WRuIr2 (Cmcm)

The starting structure is a guess, made by putting other elements into another crystal's structure, and relaxing or resizing it with learned potentials.

Method
Our DFT code relaxed the cell in PBEsol, with our DFT code's soft PAW datasets, plane waves to 420 eV, Gaussian smearing of 0.1 eV. A copy was also relaxed with the hybrid HSE06 (our DFT code) and the machine-learned potential PET-MAD-S 1.6.

Computing times, on virtual CPUs of a shared AMD EPYC server
Method | k-points | One run
PBEsol (our DFT code) | 8×8×9 | 51 s on 1 CPU
r2SCAN (our DFT code) | 8×8×9 | 44 s on 1 CPU
OFR2 (VASP) | 8×8×9 | not given
HSE06 (our DFT code) | 7×7×7 | 38 s on 8 CPUs
PET-MAD-S 1.6 | n/a | under 1 s on 1 CPU
PBEsol+DMFT (w2dynamics) | 8×8×8 | not given
One run is the wall time to compute the 8-atom cell from scratch, at fixed geometry with those k-points, plus any analysis of its bands, orbitals and charges, which differs between methods. DMFT's k-points and times are for primitive cells, which can have fewer atoms, and one run covers its bands and all the iterations of its loop.

The resistivity is only the part that phonons cause in a perfect, ordered crystal, by the Boltzmann equation with harmonic phonons and no thermal expansion. In tests, half of 74 compounds measured 1.1 to 2 times r2SCAN's value, or 1.2 to 2.1 times PBEsol's, in part from their defects. A quarter measured more, carbides often several times as much, and a few about a third less than was computed. Spin-orbit coupling is left out, and can matter with Ir or W: in tests with Ta, W, Re, Ir and Pt, leaving it out put the resistivity 4 to 36% low. The mean over directions is the inverse of the mean conductivity, and is near a polycrystal's value. HSE06 tends to make a metal's bands too wide and its moments too large, so a GGA is often nearer to measurement.

Structure
Orthorhombic, Cmcm (No. 63), with a = 5.447 Å, b = 9.511 Å, c = 4.360 Å
Ru 4c (0, 0.334, 1/4)
W 4c (0, 0.168, 3/4)
Ir 8g (0.252, 0.084, 1/4)

Stability
At 0 K, PBEsol finds no imaginary vibration in a supercell of 96 atoms.

Properties
Property | Method and value
Formation energy (eV/atom) | PBEsol gives −0.352, HSE06 gives −0.427, PET-MAD-S 1.6 gives −0.343
Volume per atom (Å³) | PBEsol gives 14.12, HSE06 gives 14.07, PET-MAD-S 1.6 gives 14.31
Resistivity from phonons at 300 K (mean over directions), in μΩ cm | PBEsol gives 11.2
Bulk modulus (GPa) | PBEsol gives 376, PET-MAD-S 1.6 gives 281

It has no band gap in PBEsol, and the states at the Fermi level are mainly Ir d and Ru d. It has none in HSE06 either. Dynamical mean-field theory (PBEsol+DMFT in w2dynamics; U = 4.7 eV and J = 0.62 eV on Ru d) describes the paramagnet at 600 K. Such results depend on U and J. The paramagnet is a Fermi liquid. It has a mass enhancement of 1.1 and no large unscreened d moment.